Relaxed structures from a DFT study of a free-standing 1.23 nm thick (111) film of CoSi2 (Fm-3m); 12 atomic layers, both faces Si-terminated and cut 0.77 Å above the next Co layer, with 8.2 N atoms/nm² adsorbed in an ordered layer on the top face

They can include metastable forms, forms that only their symmetry keeps from distorting, and reference structures, such as a clean host or a free molecule. Many lattices were held, and may come from another functional.

A film (4 Co, 1 N and 8 Si atoms), relaxed in PBEsol:
13
Lattice="3.757 0 0 1.8785 3.2536 0 0 0 25.7" pbc="T T F"
Si 3.85 2.07 7.635
Co 1.972 0.985 8.279
Si 1.974 3.153 9.045
Si 1.975 0.991 10.571
Co 1.978 3.16 11.352
Si 3.858 2.072 12.085
Si 1.994 3.147 13.649
Co 3.881 2.053 14.399
Si 1.989 0.974 15.133
Si 3.702 2.142 16.696
Co 1.857 0.995 17.397
Si 3.745 0.182 18.375
N 4.751 1.94 18.798

A film (4 Co, 1 N and 8 Si atoms), relaxed in PBEsol:
13
Lattice="3.757 0 0 1.8785 3.2536 0 0 0 25.7" pbc="T T F"
Si 3.767 2.056 7.673
Co 1.888 0.971 8.318
Si 1.886 3.139 9.082
Si 1.889 0.964 10.609
Co 1.887 3.13 11.389
Si 3.763 2.046 12.121
Si 1.867 3.121 13.686
Co 3.733 2.035 14.434
Si 1.867 0.959 15.172
Si 3.896 2.143 16.732
Co 1.948 1.061 17.436
Si 2.181 3.082 18.421
N 3.195 1.327 18.843

A film (4 Co, 1 N and 8 Si atoms), relaxed in PBEsol:
13
Lattice="3.757 0 0 1.8785 3.2536 0 0 0 25.7" pbc="T T F"
Si 3.766 2.172 7.598
Co 1.887 1.088 8.244
Si 0.013 0.002 9.008
Si 1.902 1.079 10.536
Co 1.905 3.245 11.317
Si 3.789 2.161 12.05
Si 1.951 3.238 13.617
Co 3.843 2.151 14.363
Si 1.952 1.072 15.111
Si 3.704 2.231 16.661
Co 1.893 1.148 17.381
Si 5.413 3.158 18.373
N 4.413 1.39 18.8

A film (4 Co, 1 N and 8 Si atoms), relaxed in PBEsol:
13
Lattice="3.757 0 0 1.8785 3.2536 0 0 0 25.7" pbc="T T F"
Si 3.771 2.165 7.605
Co 1.893 1.08 8.248
Si 1.893 3.251 9.011
Si 1.883 1.076 10.538
Co 1.881 3.248 11.317
Si 3.76 2.165 12.046
Si 3.742 0.013 13.611
Co 3.744 2.193 14.359
Si 1.868 1.093 15.09
Si 3.755 1.986 16.655
Co 1.914 0.961 17.351
Si 5.427 3 18.332
N 3.403 2.99 18.749

A film (4 Co, 1 N and 8 Si atoms), relaxed in PBEsol:
13
Lattice="3.757 0 0 1.8785 3.2536 0 0 0 25.7" pbc="T T F"
Si 3.772 2.166 7.564
Co 1.894 1.081 8.209
Si 1.891 3.249 8.975
Si 1.887 1.081 10.5
Co 1.884 3.249 11.282
Si 3.761 2.16 12.015
Si 1.871 3.22 13.579
Co 3.742 2.125 14.329
Si 1.879 1.046 15.06
Si 3.936 2.219 16.627
Co 2.026 1.072 17.321
Si 3.896 0.263 18.305
N 2.895 2.019 18.719

A film (4 Co, 1 N and 8 Si atoms), relaxed in r2SCAN:
13
Lattice="3.757 0 0 1.8785 3.2536 0 0 0 25.7" pbc="T T F"
Si 3.807 2.163 7.526
Co 1.929 1.079 8.18
Si 1.929 3.248 8.951
Si 1.925 1.075 10.466
Co 1.925 3.246 11.254
Si 3.803 2.162 12.002
Si 1.917 3.226 13.556
Co 3.793 2.137 14.304
Si 1.919 1.065 15.082
Si 3.894 2.203 16.593
Co 1.985 1.06 17.362
Si 3.819 0.261 18.358
N 2.69 2.025 18.852
